Relaxed structures: In0.1875Al0.125Ga0.6875As/GaAs0.9375P0.0625 on GaAs(001)

Each layer is strained to the substrate's lattice, and an alloy is one quasirandom cell.

A superlattice of the two layers (Al2As47Ga41In5P), relaxed in r2SCAN:
96
Lattice="7.9917 0 0 0 7.9917 0 0 0 34.3113" pbc="T T T"
Ga 0 3.992 0.724
In 0 0.009 0.765
In 3.995 0 0.782
Ga 3.995 3.996 0.77
As 1.973 3.993 2.18
As 6.017 3.993 2.18
As 1.992 0.002 2.397
As 5.999 0.002 2.396
Ga 1.975 2.054 3.692
Ga 6.015 2.054 3.693
Ga 1.973 5.937 3.688
Ga 6.016 5.937 3.686
As 3.995 5.888 5.048
As -0.001 2.009 5.148
As 3.995 2.104 5.054
As 7.989 5.98 5.144
Ga 0 3.997 6.559
Ga 3.995 3.998 6.554
Al -0.001 7.988 6.576
In 3.994 7.99 6.563
As 1.999 3.987 7.961
As 5.993 3.995 7.96
As 1.902 7.988 8.099
As 6.085 7.991 8.097
Al 1.984 2.041 9.435
Ga 6.008 2.049 9.437
Ga 1.984 5.935 9.432
Ga 6.008 5.941 9.435
As 3.994 2.091 10.82
As 3.996 5.904 10.822
As 0.003 2.111 10.853
As 0 5.885 10.855
In 3.998 0.002 12.348
Ga 3.998 3.997 12.341
In 7.99 0.002 12.353
Ga 7.99 3.997 12.379
As 2.008 3.997 13.792
As 5.984 3.998 13.794
As 2 0.002 13.971
As 5.992 0.001 13.973
Ga 2.002 2.042 15.282
Ga 5.99 2.042 15.283
Ga 2.002 5.952 15.282
Ga 5.991 5.953 15.284
As 0 2.028 16.689
As 3.996 2.025 16.697
As 0.001 5.965 16.69
As 3.996 5.968 16.699
Ga 0.001 0.002 18.072
Ga 3.996 0.002 18.082
Ga 0 3.996 18.126
Ga 3.996 3.995 18.131
As 1.995 0.002 19.496
As 5.998 0.002 19.496
As 1.996 3.995 19.53
As 5.997 3.995 19.53
Ga 1.993 1.992 20.926
Ga 5.999 1.992 20.926
Ga 1.997 6 20.919
Ga 5.995 6 20.919
As 0 1.995 22.349
As 3.996 1.995 22.327
As 0 5.997 22.329
As 3.996 5.998 22.324
Ga 3.996 0 23.733
Ga 3.996 3.997 23.733
Ga 0 4.007 23.75
Ga 0 7.98 23.75
As 2.007 7.982 25.147
As 5.985 7.982 25.147
As 2.007 4.006 25.155
As 5.986 4.006 25.155
Ga 2.001 1.992 26.54
Ga 5.991 1.992 26.54
Ga 2.044 6.001 26.58
Ga 5.948 6.001 26.58
As 0 1.986 27.946
As 3.996 1.987 27.946
As 0 6.007 27.945
P 3.996 6.006 27.943
Ga 0 3.998 29.325
Ga 3.996 4.043 29.283
Ga 3.996 7.945 29.333
Ga 0 7.989 29.378
As 2.01 4.006 30.701
As 5.982 4.005 30.701
As 2.011 7.983 30.777
As 5.981 7.983 30.777
Ga 2.014 2.035 32.14
Ga 5.978 2.034 32.14
Ga 2.001 5.958 32.158
Ga 5.99 5.958 32.158
As 0 2.083 33.525
As 0 5.913 33.55
As 3.996 2.088 33.566
As 3.996 5.904 33.568
